Relaxed structures from a DFT study of a free-standing 1.52 nm diameter [110] nanowire of RuAl (Pm-3m); 58 atoms per repeat

They can include metastable forms, forms that only their symmetry keeps from distorting, and reference structures, such as a clean host or a free molecule. Many lattices were held, and may come from another functional.

A wire (29 Al and 29 Ru atoms), relaxed in PBEsol:
58
Lattice="4.2186 0 0 0 25.7 0 0 -12.85 22.2569" pbc="T F F"
Ru 2.109 4.718 4.508
Ru 2.109 8.132 4.508
Ru 0 6.425 4.693
Al 2.109 2.484 5.739
Al 2.109 10.366 5.739
Al 0 4.278 6.005
Al 0 8.572 6.005
Al 2.109 6.425 6.191
Ru 0 1.993 7.324
Ru 0 10.857 7.324
Ru 2.109 4.306 7.444
Ru 2.109 8.544 7.444
Ru 2.109 0.569 7.511
Ru 0 6.425 7.495
Ru 2.109 12.281 7.511
Al 0 4.274 8.896
Al 2.109 6.425 8.943
Al 0 8.576 8.896
Al 0 0.097 9.016
Al 2.109 2.343 9.04
Al 2.109 10.507 9.04
Al 0 12.753 9.016
Ru 2.109 0.154 10.372
Ru 0 2.243 10.413
Ru 2.109 4.348 10.411
Ru 0 6.425 10.377
Ru 2.109 8.502 10.411
Ru 0 10.607 10.413
Ru 2.109 12.696 10.372
Al 0 0.124 11.856
Al 2.109 2.247 11.882
Al 0 4.354 11.872
Al 2.109 6.425 11.892
Al 0 8.496 11.872
Al 2.109 10.603 11.882
Al 0 12.726 11.856
Ru 2.109 0.161 13.296
Ru 0 2.289 13.301
Ru 0 10.561 13.301
Ru 2.109 12.689 13.296
Ru 2.109 4.348 13.365
Ru 0 6.425 13.371
Ru 2.109 8.502 13.365
Al 0 0.242 14.687
Al 0 12.608 14.687
Al 2.109 2.212 14.816
Al 0 4.325 14.841
Al 0 8.525 14.841
Al 2.109 10.638 14.816
Al 2.109 6.425 14.883
Ru 0 2.216 16.211
Ru 0 10.634 16.211
Ru 2.109 4.248 16.376
Ru 0 6.425 16.384
Ru 2.109 8.602 16.375
Al 0 4.261 17.634
Al 2.109 6.425 17.591
Al 0 8.589 17.634

A wire (29 Al and 29 Ru atoms), relaxed in r2SCAN:
58
Lattice="4.2186 0 0 0 25.7 0 0 -12.85 22.2569" pbc="T F F"
Ru 2.109 4.693 4.472
Ru 2.109 8.158 4.472
Ru 0 6.425 4.659
Al 2.109 2.503 5.729
Al 2.109 10.347 5.729
Al 0 4.304 6.006
Al 0 8.546 6.006
Al 2.109 6.425 6.158
Ru 0 1.992 7.297
Ru 0 10.858 7.297
Ru 2.109 4.3 7.442
Ru 2.109 8.55 7.442
Ru 2.109 0.556 7.471
Ru 0 6.425 7.491
Ru 2.109 12.294 7.471
Al 0 4.276 8.896
Al 2.109 6.425 8.942
Al 0 8.574 8.896
Al 0 0.129 9.023
Al 2.109 2.311 9.039
Al 2.109 10.539 9.039
Al 0 12.721 9.023
Ru 2.109 0.115 10.37
Ru 0 2.242 10.407
Ru 2.109 4.334 10.41
Ru 0 6.425 10.381
Ru 2.109 8.516 10.41
Ru 0 10.608 10.407
Ru 2.109 12.735 10.37
Al 0 0.139 11.86
Al 2.109 2.221 11.884
Al 0 4.35 11.878
Al 2.109 6.425 11.891
Al 0 8.5 11.878
Al 2.109 10.628 11.884
Al 0 12.711 11.86
Ru 2.109 0.133 13.325
Ru 0 2.277 13.312
Ru 0 10.573 13.312
Ru 2.109 12.717 13.325
Ru 2.109 4.342 13.371
Ru 0 6.425 13.391
Ru 2.109 8.507 13.371
Al 0 0.238 14.694
Al 0 12.612 14.694
Al 2.109 2.211 14.818
Al 2.109 10.639 14.818
Al 0 4.306 14.855
Al 2.109 6.425 14.892
Al 0 8.544 14.855
Ru 0 2.187 16.24
Ru 0 10.663 16.241
Ru 2.109 4.236 16.398
Ru 0 6.425 16.392
Ru 2.109 8.613 16.398
Al 0 4.26 17.635
Al 2.109 6.425 17.588
Al 0 8.59 17.635

A wire (29 Al and 29 Ru atoms, net moment 6 μB), relaxed in r2SCAN:
58
Lattice="4.2186 0 0 0 25.7 0 0 -12.85 22.2569" pbc="T F F"
Ru 2.109 4.683 4.497
Ru 2.109 8.167 4.497
Ru 0 6.425 4.6
Al 2.109 2.471 5.785
Al 2.109 10.379 5.785
Al 0 4.306 6.012
Al 0 8.544 6.012
Al 2.109 6.425 6.166
Ru 0 2.047 7.342
Ru 0 10.803 7.342
Ru 2.109 0.438 7.448
Ru 2.109 4.307 7.446
Ru 2.109 8.543 7.446
Ru 2.109 12.412 7.448
Ru 0 6.425 7.483
Al 0 4.291 8.902
Al 2.109 6.425 8.948
Al 0 8.559 8.902
Al 0 0.124 9.005
Al 2.109 2.307 9
Al 2.109 10.543 9
Al 0 12.726 9.005
Ru 2.109 0.121 10.35
Ru 0 2.239 10.394
Ru 2.109 4.331 10.408
Ru 0 6.425 10.394
Ru 2.109 8.519 10.408
Ru 0 10.611 10.395
Ru 2.109 12.729 10.35
Al 0 0.148 11.853
Al 2.109 2.229 11.877
Al 0 4.345 11.876
Al 2.109 6.425 11.891
Al 0 8.505 11.876
Al 2.109 10.621 11.877
Al 0 12.702 11.853
Ru 2.109 0.128 13.307
Ru 0 2.277 13.313
Ru 0 10.573 13.313
Ru 2.109 12.722 13.308
Ru 2.109 4.344 13.375
Ru 0 6.425 13.394
Ru 2.109 8.506 13.375
Al 0 0.243 14.69
Al 0 12.606 14.69
Al 2.109 2.21 14.81
Al 2.109 10.64 14.81
Al 0 4.31 14.856
Al 2.109 6.425 14.895
Al 0 8.54 14.856
Ru 0 2.19 16.245
Ru 0 10.66 16.245
Ru 2.109 4.231 16.406
Ru 0 6.425 16.397
Ru 2.109 8.619 16.406
Al 0 4.264 17.644
Al 2.109 6.425 17.593
Al 0 8.585 17.644
